Relaxed structures: bilayer ZrTeSe

The layers stand free in vacuum.

One layer alone (1 Se, 1 Te and 1 Zr atoms), relaxed in r2SCAN+rVV10:
3
Lattice="3.8942 0 0 -1.9471 3.3724 0 0 0 25.92" pbc="T T F"
Se 0 2.248 14.555
Zr 0 0 16.018
Te 1.947 1.124 17.875
